Relaxed crystal structures

TiSe (P63/mmc), relaxed in r2SCAN+rVV10:
{"group": "P6_3/mmc", "cell": {"a": 3.517, "c": 6.622}, "sites": [["Ti", "2a", 0, 0, 0], ["Se", "2c", "1/3", "2/3", 0.25]]}

ThSe (P4/nmm), relaxed in r2SCAN+rVV10:
{"group": "P4/nmm", "origin": 2, "cell": {"a": 4.171, "c": 5.983}, "sites": [["Th", "2c", 0.25, 0.25, 0.2209], ["Se", "2c", 0.25, 0.25, 0.7199]]}

ScSe (P63/mmc), relaxed in r2SCAN+rVV10:
{"group": "P6_3/mmc", "cell": {"a": 3.703, "c": 6.89}, "sites": [["Sc", "2c", "1/3", "2/3", 0.25], ["Se", "2a", 0, 0, 0]]}

ZrSe (P63/mmc), relaxed in r2SCAN+rVV10:
{"group": "P6_3/mmc", "cell": {"a": 3.558, "c": 7.359}, "sites": [["Zr", "2c", "1/3", "2/3", 0.25], ["Se", "2a", 0, 0, 0]]}
